Relaxed structures from a DFT study of the intrinsic stacking fault on (111) in a random fcc Ir0.25Rh0.75 alloy

They can include metastable forms and reference structures, such as a clean host or a free molecule. Learned potentials proposed many of the starting structures, and made any amorphous part.

The alloy (18 Ir and 54 Rh atoms), relaxed in r2SCAN:
72
Lattice="8.0887 -4.67 0 0 9.34 0 -1.3481 0.7783 13.1959" pbc="T T T"
Rh 5.391 -3.113 1.133
Rh 1.349 -0.775 1.136
Rh 4.046 -0.777 1.136
Rh 6.744 -0.785 1.141
Ir 0.001 1.565 1.129
Rh 2.698 1.558 1.126
Rh 5.394 1.555 1.13
Ir 1.35 3.883 1.142
Rh 4.034 3.894 1.147
Rh 6.738 3.896 1.143
Ir 0.001 6.223 1.125
Rh 2.692 6.224 1.126
Rh 6.739 -2.345 3.329
Ir -0.002 0.009 3.328
Rh 2.706 0.001 3.339
Rh 5.395 0.002 3.342
Rh 1.337 2.335 3.315
Rh 4.051 2.334 3.336
Rh 6.757 2.34 3.33
Ir 0.001 4.677 3.318
Rh 2.697 4.662 3.328
Ir 5.387 4.668 3.328
Rh 1.347 7.013 3.334
Rh 4.044 6.994 3.326
Rh 2.699 -1.552 5.531
Rh 5.389 -1.551 5.53
Rh 1.345 0.776 5.515
Ir 4.042 0.776 5.522
Ir 6.749 0.78 5.524
Rh 0.003 3.127 5.526
Rh 2.701 3.101 5.528
Rh 5.392 3.102 5.52
Rh 4.054 5.439 5.522
Rh 6.738 5.437 5.521
Rh 1.353 5.451 5.51
Ir 0.005 7.786 5.525
Ir 5.391 -3.108 7.729
Rh 1.349 -0.779 7.721
Ir 4.042 -0.779 7.725
Ir 6.744 -0.783 7.724
Rh 5.383 1.549 7.728
Rh 0.002 1.561 7.727
Rh 2.697 1.554 7.718
Rh 1.347 3.892 7.729
Rh 4.043 3.906 7.733
Rh 6.736 3.898 7.73
Rh -0.007 6.221 7.728
Rh 2.704 6.234 7.723
Rh 6.736 -2.333 9.903
Rh 0.004 -0.003 9.931
Rh 2.701 0.003 9.916
Rh 5.395 -0.001 9.912
Rh 1.35 2.335 9.931
Rh 4.054 2.349 9.922
Ir 6.742 2.345 9.934
Ir -0.007 4.664 9.911
Rh 2.685 4.67 9.914
Ir 5.386 4.674 9.924
Rh 1.334 6.997 9.922
Rh 4.04 7.002 9.916
Rh 6.742 -3.885 12.113
Rh 2.693 -1.553 12.112
Rh 5.383 -1.56 12.115
Ir 1.353 0.775 12.11
Rh 4.033 0.778 12.116
Rh 6.742 0.78 12.11
Rh 0.004 3.11 12.118
Rh 2.703 3.103 12.117
Ir 5.391 3.11 12.118
Rh 1.354 5.446 12.11
Rh 4.038 5.443 12.106
Ir 0.009 7.796 12.124

The alloy (18 Ir and 54 Rh atoms), relaxed in r2SCAN:
72
Lattice="8.0887 -4.67 0 0 9.34 0 0 -1.5567 13.1954" pbc="T T T"
Rh 6.74 -3.882 1.109
Rh 2.695 -1.56 1.114
Rh 5.396 -1.559 1.114
Ir 1.348 0.79 1.119
Rh 4.037 0.773 1.106
Rh 6.734 0.775 1.115
Rh 0.006 3.112 1.113
Ir 2.693 3.119 1.125
Rh 5.386 3.115 1.115
Rh 8.085 3.112 1.12
Ir 1.358 5.444 1.105
Rh 4.052 5.446 1.119
Rh 4.05 -2.331 3.339
Rh 6.738 -2.332 3.341
Rh 0.006 -0.008 3.321
Rh 2.688 -0.005 3.332
Rh 5.389 0.009 3.332
Ir 1.349 2.324 3.328
Rh 4.047 2.335 3.329
Ir 6.733 2.341 3.333
Rh 0 4.681 3.327
Rh 2.698 4.67 3.322
Rh 5.4 4.664 3.334
Ir 1.347 7 3.334
Rh 6.738 -3.882 5.535
Rh 2.69 -1.56 5.517
Ir 5.39 -1.557 5.525
Rh 1.351 0.796 5.532
Rh 4.046 0.769 5.533
Rh 6.737 0.769 5.52
Ir 0.009 3.117 5.517
Rh 2.698 3.119 5.519
Rh 5.402 3.107 5.522
Rh 8.087 3.104 5.518
Ir 1.352 5.45 5.528
Rh 4.045 5.455 5.533
Ir 5.394 -3.114 7.714
Rh 1.35 -0.769 7.715
Rh 4.047 -0.782 7.717
Rh 6.734 -0.787 7.716
Ir 0.004 1.552 7.72
Rh 2.696 1.56 7.726
Rh 5.391 1.569 7.721
Rh 8.087 1.561 7.725
Rh 1.343 3.891 7.715
Rh 4.055 3.899 7.718
Ir 6.74 3.899 7.723
Rh 2.698 6.229 7.714
Rh 8.086 -4.673 9.913
Rh 4.05 -2.335 9.915
Rh 6.742 -2.337 9.913
Rh 2.7 -0.004 9.933
Rh 5.399 0.013 9.926
Ir 1.343 2.326 9.916
Rh 4.036 2.333 9.92
Ir 6.734 2.336 9.915
Ir 0.003 4.677 9.931
Rh 2.685 4.662 9.926
Rh 5.39 4.665 9.92
Rh 1.354 6.999 9.931
Rh 6.73 -3.887 12.114
Ir 2.689 -1.566 12.12
Rh 5.384 -1.555 12.116
Rh 1.352 0.771 12.113
Rh 4.046 0.772 12.127
Ir 6.739 0.78 12.102
Rh -0.001 3.122 12.111
Rh 2.694 3.108 12.122
Rh 5.401 3.109 12.11
Ir 1.349 5.441 12.121
Rh 4.046 5.454 12.112
Rh 0.002 7.778 12.121

The alloy (18 Ir and 54 Rh atoms), relaxed in r2SCAN:
72
Lattice="8.0887 -4.67 0 0 9.34 0 1.3481 0.7783 13.1952" pbc="T T T"
Rh 5.397 -1.559 1.114
Rh 8.1 -1.554 1.121
Ir 1.362 0.781 1.119
Rh 4.041 0.779 1.112
Rh 6.737 0.771 1.102
Ir 2.696 3.124 1.126
Rh 5.396 3.114 1.12
Rh 8.089 3.11 1.125
Ir 1.356 5.436 1.112
Rh 4.048 5.454 1.115
Rh 6.745 5.455 1.117
Rh 2.688 7.786 1.112
Rh 8.086 -3.114 3.307
Rh 4.044 -0.78 3.313
Rh 6.737 -0.785 3.308
Rh 2.698 1.561 3.3
Rh 5.402 1.558 3.317
Rh 8.086 1.556 3.308
Ir 1.349 3.89 3.314
Rh 4.054 3.891 3.31
Ir 6.739 3.896 3.312
Rh 2.692 6.228 3.32
Rh 5.399 6.222 3.302
Ir 1.346 8.571 3.315
Rh 5.381 -1.553 5.528
Rh 8.085 -1.555 5.525
Rh 1.354 0.771 5.538
Rh 4.045 0.779 5.527
Ir 6.73 0.777 5.53
Rh 2.702 3.119 5.53
Rh 5.398 3.11 5.525
Rh 8.088 3.105 5.511
Ir 1.351 5.448 5.53
Rh 6.737 5.444 5.529
Rh 4.046 5.456 5.531
Ir 2.694 7.782 5.517
Ir 8.088 -3.112 7.722
Rh 4.041 -0.778 7.713
Ir 6.739 -0.785 7.711
Rh 8.08 1.544 7.709
Rh 2.696 1.565 7.721
Rh 5.394 1.552 7.719
Ir 1.352 3.883 7.724
Rh 4.045 3.892 7.73
Rh 6.738 3.903 7.729
Rh 2.686 6.225 7.715
Rh 5.401 6.23 7.723
Rh 1.344 8.565 7.733
Rh 6.736 -2.34 9.908
Rh 2.702 -0.002 9.921
Rh 5.398 -0.001 9.912
Rh 8.087 0.001 9.903
Rh 1.342 2.334 9.911
Rh 4.045 2.332 9.925
Rh 6.747 2.346 9.913
Ir 2.689 4.667 9.905
Rh 5.382 4.668 9.918
Ir 8.081 4.671 9.911
Ir 1.349 7.012 9.926
Rh 4.033 6.997 9.918
Rh 8.08 -1.551 12.113
Rh 5.394 -1.549 12.115
Rh 1.352 0.776 12.125
Ir 4.041 0.773 12.119
Rh 6.732 0.782 12.122
Rh 2.703 3.11 12.118
Rh 5.397 3.11 12.124
Ir 8.088 3.117 12.108
Rh 4.046 5.446 12.125
Rh 6.75 5.446 12.115
Rh 1.349 5.457 12.11
Ir 2.7 7.781 12.122

The alloy (18 Ir and 54 Rh atoms), relaxed in r2SCAN:
72
Lattice="8.0887 -4.67 0 0 9.34 0 -1.3481 0.7783 13.1966" pbc="T T T"
Rh 6.74 -3.888 1.119
Rh 5.395 -1.559 1.119
Ir 1.357 0.781 1.116
Rh 4.036 0.78 1.118
Rh 6.734 0.773 1.115
Rh 0.006 3.112 1.119
Ir 2.691 3.12 1.121
Rh 5.39 3.117 1.118
Ir 1.353 5.437 1.116
Rh 4.045 5.452 1.117
Rh -0.006 7.782 1.117
Rh 2.686 7.787 1.12
Ir 1.344 -0.773 3.32
Rh 4.055 -0.773 3.319
Rh 6.738 -0.781 3.322
Rh -0.002 1.547 3.303
Rh 2.686 1.561 3.301
Rh 5.393 1.56 3.316
Ir 1.343 3.892 3.316
Rh 4.041 3.892 3.309
Ir 6.733 3.896 3.316
Rh 0.009 6.231 3.31
Rh 2.69 6.235 3.311
Rh 5.395 6.218 3.3
Rh 4.047 -2.335 5.511
Rh 6.738 -2.334 5.52
Rh 0.006 -0.003 5.494
Rh 2.701 -0.004 5.51
Ir 5.396 0.007 5.511
Rh 1.351 2.335 5.502
Rh 4.046 2.336 5.508
Rh 6.738 2.335 5.501
Ir -0.003 4.676 5.504
Rh 2.691 4.669 5.495
Rh 5.39 4.671 5.507
Ir 1.347 6.998 5.508
Ir 5.393 -3.112 7.732
Rh 1.357 -0.777 7.717
Ir 4.052 -0.777 7.716
Ir 6.739 -0.787 7.714
Rh 0.002 1.551 7.72
Rh 2.692 1.554 7.731
Rh 5.381 1.555 7.723
Rh 1.348 3.887 7.725
Rh 4.04 3.895 7.719
Rh 6.735 3.896 7.741
Rh 0.006 6.229 7.723
Rh 2.704 6.234 7.714
Rh 6.739 -2.335 9.91
Rh 0.01 -0.006 9.926
Rh 2.705 0 9.91
Rh 5.399 0.004 9.911
Rh 1.352 2.329 9.929
Rh 4.053 2.347 9.922
Ir 6.745 2.341 9.928
Ir -0.003 4.668 9.903
Rh 2.687 4.667 9.919
Ir 5.388 4.67 9.907
Rh 1.341 6.996 9.93
Rh 4.044 7.002 9.908
Rh 6.743 -3.893 12.116
Rh 2.698 -1.552 12.108
Rh 5.382 -1.551 12.108
Ir 1.346 0.769 12.119
Rh 4.035 0.78 12.115
Rh 6.741 0.785 12.106
Rh 0.008 3.11 12.104
Rh 2.702 3.105 12.117
Ir 5.391 3.116 12.105
Rh 1.348 5.443 12.121
Rh 4.056 5.447 12.102
Ir 0.001 7.78 12.113

The alloy (18 Ir and 54 Rh atoms), relaxed in r2SCAN:
72
Lattice="8.0887 -4.67 0 0 9.34 0 0 -1.5567 13.1957" pbc="T T T"
Rh 6.741 -3.886 1.118
Rh 2.689 -1.554 1.11
Rh 5.396 -1.558 1.115
Ir 1.358 0.783 1.109
Rh 4.038 0.779 1.11
Rh 6.735 0.777 1.103
Rh 0.007 3.112 1.115
Ir 2.691 3.12 1.114
Rh 5.391 3.12 1.11
Rh 8.086 3.114 1.109
Ir 1.355 5.439 1.107
Rh 4.046 5.45 1.109
Rh 5.395 -3.126 3.31
Rh 8.086 -3.125 3.314
Ir 1.345 -0.772 3.317
Rh 4.054 -0.776 3.321
Rh 6.741 -0.783 3.33
Rh 2.687 1.558 3.302
Rh 5.396 1.556 3.318
Ir 1.347 3.892 3.314
Rh 4.043 3.887 3.314
Ir 6.732 3.891 3.313
Rh 0.012 6.229 3.306
Rh 2.692 6.232 3.313
Rh 8.085 -4.682 5.502
Rh 4.042 -2.329 5.51
Rh 6.736 -2.329 5.533
Rh 2.692 -0.003 5.501
Ir 5.394 -0.002 5.511
Rh 1.35 2.347 5.507
Rh 4.049 2.324 5.511
Rh 6.743 2.322 5.496
Ir 0.009 4.672 5.507
Rh 2.696 4.67 5.5
Rh 5.399 4.658 5.506
Ir 1.35 7.005 5.51
Ir 6.731 -3.887 7.692
Rh 2.695 -1.557 7.697
Ir 5.385 -1.565 7.699
Rh 1.345 0.785 7.714
Rh 4.042 0.773 7.689
Rh 6.736 0.775 7.71
Ir 0 3.109 7.716
Rh 2.703 3.11 7.704
Rh 5.396 3.12 7.711
Rh 8.085 3.125 7.695
Rh 1.356 5.445 7.692
Rh 4.056 5.45 7.704
Rh 8.08 -4.671 9.913
Rh 4.046 -2.333 9.919
Rh 6.739 -2.337 9.903
Rh 2.687 0.006 9.93
Rh 5.392 0.001 9.918
Ir 1.356 2.336 9.912
Rh 4.044 2.334 9.916
Ir 6.734 2.334 9.918
Ir 0.007 4.67 9.928
Rh 2.701 4.668 9.923
Rh 5.395 4.662 9.919
Rh 1.346 7.012 9.92
Rh 6.73 -3.883 12.121
Ir 2.691 -1.562 12.116
Rh 5.382 -1.554 12.125
Rh 1.351 0.78 12.105
Rh 4.048 0.772 12.118
Ir 6.74 0.781 12.096
Rh -0.001 3.123 12.109
Rh 2.696 3.112 12.122
Rh 5.404 3.114 12.106
Ir 1.349 5.447 12.108
Rh 4.046 5.457 12.111
Rh 0 7.786 12.118

The alloy (18 Ir and 54 Rh atoms), relaxed in r2SCAN:
72
Lattice="8.0887 -4.67 0 0 9.34 0 1.3481 0.7783 13.1962" pbc="T T T"
Rh 5.397 -1.561 1.12
Rh 8.093 -1.559 1.122
Ir 1.357 0.782 1.106
Rh 4.036 0.776 1.108
Rh 6.734 0.774 1.108
Ir 2.688 3.121 1.116
Rh 5.391 3.115 1.115
Rh 8.081 3.107 1.111
Ir 1.35 5.435 1.107
Rh 4.045 5.446 1.112
Rh 6.742 5.451 1.123
Rh 2.687 7.784 1.106
Rh 8.086 -3.124 3.307
Rh 4.049 -0.777 3.313
Rh 6.738 -0.778 3.319
Rh 2.684 1.559 3.292
Rh 5.394 1.557 3.309
Rh 8.1 1.561 3.301
Ir 1.345 3.895 3.31
Rh 4.042 3.884 3.305
Ir 6.733 3.89 3.31
Rh 2.692 6.232 3.306
Rh 5.391 6.215 3.302
Ir 1.344 8.569 3.31
Rh 6.736 -2.328 5.525
Rh 2.695 -0.001 5.504
Ir 5.393 -0.001 5.511
Ir 8.096 0.003 5.508
Rh 1.351 2.347 5.513
Rh 4.051 2.328 5.511
Rh 6.741 2.325 5.508
Rh 2.699 4.675 5.504
Rh 5.401 4.664 5.511
Rh 8.087 4.661 5.505
Ir 1.354 7.006 5.509
Rh 4.048 7.012 5.513
Ir 5.394 -1.557 7.706
Ir 8.096 -1.562 7.706
Rh 1.353 0.781 7.702
Rh 4.045 0.775 7.691
Rh 6.732 0.772 7.703
Rh 2.698 3.117 7.708
Rh 5.393 3.126 7.712
Rh 8.087 3.117 7.703
Rh 1.343 5.446 7.709
Rh 4.056 5.459 7.698
Ir 6.745 5.453 7.715
Rh 2.7 7.784 7.691
Rh 8.095 -3.115 9.893
Rh 4.046 -0.777 9.899
Rh 6.747 -0.774 9.887
Rh 2.699 1.563 9.904
Rh 5.387 1.563 9.905
Ir 8.086 1.558 9.902
Ir 1.348 3.894 9.896
Rh 4.039 3.896 9.889
Ir 6.737 3.889 9.901
Rh 2.693 6.223 9.9
Rh 5.394 6.221 9.898
Rh 1.347 8.553 9.904
Rh 5.395 -1.553 12.114
Rh 8.084 -1.559 12.112
Rh 1.352 0.77 12.134
Ir 4.042 0.769 12.115
Rh 6.73 0.778 12.118
Rh 2.696 3.111 12.107
Rh 5.393 3.114 12.111
Ir 8.085 3.115 12.099
Rh 6.748 5.448 12.113
Rh 1.341 5.451 12.107
Rh 4.048 5.458 12.135
Ir 2.7 7.787 12.11

The alloy (18 Ir and 54 Rh atoms), relaxed in r2SCAN:
72
Lattice="8.0887 -4.67 0 0 9.3401 0 -1.3481 0.7783 13.1963" pbc="T T T"
Rh 1.347 -0.778 1.134
Ir 4.039 -0.773 1.142
Ir 6.745 -0.779 1.126
Rh 5.39 1.55 1.131
Rh 0.003 1.554 1.131
Rh 2.698 1.55 1.138
Rh 1.351 3.891 1.145
Rh 4.045 3.891 1.13
Rh 6.74 3.889 1.137
Rh -0.002 6.234 1.143
Rh 2.692 6.235 1.138
Ir 5.397 6.221 1.122
Rh 6.742 -2.334 3.327
Rh 2.703 -0.01 3.327
Rh 5.388 0.001 3.331
Rh 1.351 2.338 3.337
Rh 4.042 2.341 3.339
Rh 6.748 2.338 3.333
Ir -0.002 4.668 3.319
Ir 2.695 4.669 3.332
Rh 5.397 4.673 3.326
Rh 1.348 6.998 3.337
Ir 4.042 6.99 3.31
Rh 0.006 9.33 3.332
Rh 6.746 -3.895 5.528
Rh 5.386 -1.56 5.525
Rh 2.699 -1.546 5.519
Rh 1.353 0.779 5.523
Ir 4.036 0.79 5.52
Rh 6.736 0.772 5.522
Ir 0.005 3.119 5.521
Ir 2.7 3.113 5.53
Rh 5.394 3.104 5.523
Rh 1.348 5.444 5.52
Rh 4.05 5.45 5.517
Rh 0.001 7.787 5.526
Ir 5.383 -3.108 7.727
Rh 4.047 -0.777 7.719
Ir 6.743 -0.789 7.716
Rh -0.008 1.556 7.736
Rh 2.7 1.563 7.727
Rh 5.398 1.552 7.732
Ir 1.344 3.887 7.719
Rh 4.04 3.903 7.72
Rh 6.738 3.894 7.732
Rh -0.006 6.224 7.731
Rh 2.697 6.231 7.729
Rh 1.34 8.562 7.729
Rh 6.741 -2.331 9.916
Rh 2.691 0.006 9.92
Rh 5.392 0.004 9.926
Ir 1.346 2.338 9.918
Rh 4.045 2.323 9.923
Ir 6.746 2.348 9.923
Rh 0.001 4.676 9.908
Rh 2.691 4.669 9.924
Rh 5.393 4.67 9.917
Rh 1.338 7.016 9.914
Rh 4.045 6.998 9.923
Ir 0.005 9.336 9.928
Ir 5.396 -1.56 12.114
Rh 1.352 0.777 12.114
Ir 4.043 0.779 12.135
Rh 6.737 0.777 12.112
Rh 0.002 3.119 12.109
Rh 2.7 3.118 12.103
Rh 5.384 3.113 12.107
Rh 1.355 5.449 12.11
Ir 4.048 5.45 12.122
Rh 6.737 5.447 12.113
Rh -0.003 7.782 12.103
Rh 2.7 7.778 12.117

The alloy (18 Ir and 54 Rh atoms), relaxed in r2SCAN:
72
Lattice="8.0887 -4.67 0 0 9.3401 0 0 -1.5567 13.1951" pbc="T T T"
Ir 6.735 -3.898 1.119
Rh 2.694 -1.56 1.12
Ir 5.39 -1.548 1.107
Rh 1.342 0.775 1.112
Rh 4.046 0.777 1.107
Rh 6.75 0.774 1.11
Ir 0.003 3.11 1.129
Rh 2.688 3.108 1.123
Rh 5.394 3.116 1.123
Rh 1.35 5.449 1.103
Rh 4.044 5.453 1.114
Rh 0.009 7.776 1.113
Rh 8.08 -4.675 3.334
Rh 4.043 -2.338 3.331
Rh 6.738 -2.334 3.325
Rh 2.688 0.004 3.333
Rh 5.392 0.005 3.337
Ir 1.354 2.341 3.33
Ir 4.046 2.341 3.328
Rh 6.742 2.333 3.334
Rh 0.013 4.675 3.327
Rh 2.704 4.672 3.335
Ir 5.388 4.655 3.331
Rh 1.35 6.999 3.326
Rh 6.732 -3.89 5.534
Rh 2.699 -1.552 5.526
Rh 8.082 -1.56 5.528
Ir 5.385 -1.541 5.526
Ir 1.348 0.788 5.52
Ir 4.045 0.78 5.524
Rh 6.742 0.771 5.527
Rh 2.692 3.111 5.517
Rh 5.396 3.119 5.518
Rh 1.348 5.456 5.528
Rh 4.049 5.466 5.522
Rh 0.003 7.783 5.532
Rh 5.397 -3.11 7.714
Rh 1.343 -0.779 7.727
Rh 4.052 -0.771 7.718
Rh 6.748 -0.78 7.722
Ir 0.003 1.545 7.712
Ir 2.691 1.551 7.712
Rh 5.389 1.572 7.71
Rh 1.345 3.89 7.724
Rh 4.044 3.894 7.721
Ir 6.73 3.898 7.724
Rh 0.001 6.232 7.725
Rh 2.693 6.225 7.72
Rh 4.039 -2.332 9.926
Rh 6.743 -2.331 9.928
Rh 0.001 -0.002 9.919
Ir 2.695 0 9.914
Rh 5.397 -0.013 9.925
Rh 1.352 2.34 9.914
Rh 4.042 2.329 9.924
Rh 6.742 2.329 9.92
Ir 0.009 4.68 9.92
Rh 2.688 4.679 9.918
Rh 5.394 4.657 9.928
Ir 1.353 6.998 9.928
Ir 6.737 -3.895 12.133
Rh 2.694 -1.553 12.105
Ir 5.387 -1.565 12.127
Rh 1.349 0.786 12.109
Rh 4.044 0.774 12.101
Rh 6.735 0.765 12.107
Rh 0 3.111 12.114
Rh 2.712 3.115 12.117
Ir 5.397 3.106 12.118
Rh 8.082 3.108 12.121
Rh 1.348 5.449 12.105
Rh 4.051 5.447 12.118

The alloy (18 Ir and 54 Rh atoms), relaxed in r2SCAN:
72
Lattice="8.0887 -4.67 0 0 9.3401 0 1.3481 0.7783 13.1958" pbc="T T T"
Ir 5.401 -1.551 1.119
Ir 8.1 -1.556 1.127
Rh 1.348 0.774 1.109
Rh 4.049 0.772 1.108
Rh 6.737 0.78 1.104
Rh 2.697 3.113 1.124
Rh 5.392 3.121 1.115
Rh 8.091 3.113 1.118
Rh 1.344 5.445 1.114
Rh 4.058 5.45 1.123
Ir 6.746 5.46 1.112
Rh 2.691 7.785 1.118
Rh 8.09 -3.114 3.301
Rh 4.038 -0.782 3.304
Rh 6.743 -0.773 3.31
Rh 2.695 1.555 3.316
Rh 5.394 1.558 3.318
Rh 8.096 1.557 3.313
Ir 1.361 3.893 3.307
Ir 4.042 3.895 3.321
Rh 6.74 3.895 3.309
Rh 2.695 6.227 3.311
Ir 5.387 6.225 3.303
Rh 1.351 8.556 3.313
Rh 5.391 -1.551 5.518
Rh 8.092 -1.548 5.536
Rh 1.347 0.771 5.534
Rh 4.044 0.769 5.532
Ir 6.729 0.783 5.522
Ir 2.702 3.111 5.516
Ir 5.393 3.104 5.53
Rh 8.083 3.105 5.524
Rh 6.743 5.449 5.529
Rh 1.338 5.452 5.532
Rh 4.051 5.455 5.519
Rh 2.689 7.786 5.534
Ir 8.076 -3.108 7.722
Rh 4.038 -0.786 7.722
Rh 6.743 -0.779 7.714
Rh 2.687 1.555 7.728
Rh 5.398 1.559 7.717
Rh 8.094 1.551 7.725
Ir 1.351 3.878 7.715
Ir 4.037 3.883 7.714
Rh 6.733 3.906 7.71
Rh 2.69 6.22 7.726
Rh 5.391 6.226 7.732
Rh 1.344 8.563 7.732
Rh 6.737 -2.347 9.917
Ir 2.702 -0.005 9.918
Rh 5.385 0.006 9.918
Rh 8.091 0.005 9.924
Rh 1.347 2.333 9.91
Ir 4.043 2.336 9.909
Rh 6.745 2.326 9.912
Rh 2.697 4.673 9.903
Rh 5.385 4.663 9.92
Rh 8.089 4.666 9.917
Ir 1.355 7.016 9.914
Rh 4.034 7.014 9.915
Rh 5.401 -1.555 12.122
Ir 8.087 -1.554 12.121
Rh 1.346 0.777 12.118
Rh 4.045 0.782 12.105
Ir 6.736 0.772 12.125
Rh 2.7 3.125 12.116
Rh 5.395 3.112 12.11
Rh 8.085 3.104 12.111
Ir 6.749 5.447 12.125
Rh 1.349 5.452 12.116
Rh 4.062 5.455 12.121
Rh 2.697 7.787 12.112

The alloy (18 Ir and 54 Rh atoms), relaxed in r2SCAN:
72
Lattice="8.0887 -4.67 0 0 9.3401 0 -1.3481 0.7783 13.1961" pbc="T T T"
Ir 6.742 -3.884 1.113
Ir 5.395 -1.553 1.118
Rh 1.347 0.773 1.113
Rh 4.045 0.772 1.113
Rh 6.733 0.779 1.116
Ir 0.005 3.112 1.124
Rh 2.691 3.114 1.129
Rh 5.389 3.124 1.12
Rh 1.34 5.446 1.116
Rh 4.05 5.45 1.119
Rh 0 7.784 1.117
Rh 2.69 7.781 1.122
Rh 4.052 -0.787 3.316
Rh 6.73 -0.772 3.307
Rh -0.001 1.562 3.315
Rh 2.694 1.563 3.319
Rh 5.389 1.565 3.324
Ir 1.343 3.888 3.31
Ir 4.04 3.894 3.32
Rh 6.744 3.9 3.307
Rh 0.008 6.231 3.309
Rh 2.692 6.215 3.315
Ir 5.384 6.214 3.303
Rh 1.355 8.551 3.303
Rh 4.041 -2.33 5.511
Rh 6.734 -2.339 5.507
Rh 0.014 -0.004 5.494
Rh 2.696 0.008 5.506
Ir 5.387 0.013 5.516
Ir 1.351 2.331 5.507
Ir 4.051 2.326 5.502
Rh 6.745 2.335 5.503
Rh -0.003 4.67 5.506
Rh 2.688 4.668 5.51
Rh 5.395 4.664 5.508
Rh 1.348 7.017 5.506
Rh 4.046 -0.784 7.727
Ir 6.731 -0.781 7.707
Rh -0.002 1.561 7.721
Rh 2.696 1.563 7.72
Rh 5.393 1.559 7.722
Ir 1.339 3.893 7.727
Rh 4.044 3.902 7.718
Rh 6.745 3.899 7.731
Rh 0.003 6.221 7.727
Rh 2.695 6.22 7.728
Ir 5.385 6.227 7.726
Rh 1.352 8.554 7.722
Rh 6.739 -2.337 9.908
Ir 0.011 -0.002 9.915
Rh 2.692 0.009 9.921
Rh 5.397 0.006 9.93
Ir 1.349 2.337 9.915
Rh 4.051 2.326 9.924
Ir 6.75 2.347 9.912
Rh 0.001 4.671 9.901
Rh 2.69 4.66 9.921
Rh 5.397 4.665 9.917
Rh 1.343 7.015 9.923
Rh 4.046 6.991 9.917
Rh 2.705 -1.555 12.114
Ir 5.389 -1.558 12.118
Rh 1.347 0.781 12.103
Ir 4.043 0.771 12.115
Rh 6.744 0.78 12.108
Rh 0.002 3.12 12.107
Rh 2.7 3.11 12.106
Rh 5.389 3.101 12.109
Ir 4.05 5.445 12.113
Rh 6.738 5.443 12.109
Rh 1.361 5.452 12.116
Rh -0.003 7.788 12.1

The alloy (18 Ir and 54 Rh atoms), relaxed in r2SCAN:
72
Lattice="8.0887 -4.67 0 0 9.3401 0 0 -1.5567 13.1965" pbc="T T T"
Ir 6.74 -3.885 1.105
Rh 2.691 -1.557 1.108
Ir 5.398 -1.55 1.115
Rh 1.345 0.772 1.11
Rh 4.049 0.77 1.105
Rh 6.737 0.78 1.101
Ir 0.007 3.113 1.117
Rh 2.689 3.112 1.121
Rh 5.389 3.125 1.115
Rh 1.343 5.451 1.113
Rh 4.051 5.451 1.111
Rh 0.002 7.786 1.111
Ir 5.386 -3.13 3.306
Rh 1.353 -0.791 3.309
Rh 4.05 -0.788 3.313
Rh 6.732 -0.776 3.31
Rh 0.002 1.556 3.317
Rh 2.695 1.559 3.318
Rh 5.39 1.562 3.323
Ir 1.347 3.887 3.317
Ir 4.041 3.889 3.316
Rh 6.744 3.895 3.309
Rh 0.008 6.23 3.313
Rh 2.692 6.216 3.32
Rh 4.042 -2.324 5.5
Rh 6.738 -2.339 5.518
Rh 0.005 -0.003 5.512
Rh 2.697 0.002 5.498
Ir 5.382 0.009 5.509
Rh 8.081 -0.005 5.499
Ir 1.355 2.345 5.518
Ir 4.045 2.331 5.514
Rh 6.742 2.321 5.507
Rh 2.699 4.667 5.509
Rh 5.402 4.668 5.503
Rh 1.346 7.012 5.507
Ir 6.741 -3.891 7.709
Rh 2.689 -1.557 7.716
Rh 5.395 -1.564 7.683
Rh 1.343 0.781 7.706
Rh 4.042 0.775 7.707
Rh 6.739 0.772 7.701
Ir 0.006 3.11 7.713
Ir 2.702 3.123 7.687
Rh 5.395 3.12 7.7
Rh 8.082 3.117 7.698
Rh 1.348 5.453 7.713
Rh 4.057 5.451 7.7
Rh 4.03 -2.328 9.925
Rh 6.743 -2.331 9.918
Rh 0.009 -0.006 9.922
Ir 2.692 -0.004 9.923
Rh 5.386 -0.002 9.923
Rh 1.359 2.34 9.914
Rh 4.041 2.331 9.92
Rh 6.745 2.322 9.93
Ir 0.001 4.679 9.908
Rh 2.691 4.676 9.91
Rh 5.396 4.668 9.918
Ir 1.349 7.004 9.915
Ir 6.738 -3.89 12.125
Rh 2.692 -1.551 12.104
Ir 5.39 -1.566 12.114
Rh 1.35 0.79 12.113
Rh 4.044 0.778 12.108
Rh 6.732 0.766 12.112
Rh 0.003 3.116 12.111
Rh 2.71 3.122 12.124
Ir 5.396 3.114 12.109
Rh 8.081 3.111 12.112
Rh 1.343 5.451 12.096
Rh 4.055 5.451 12.118
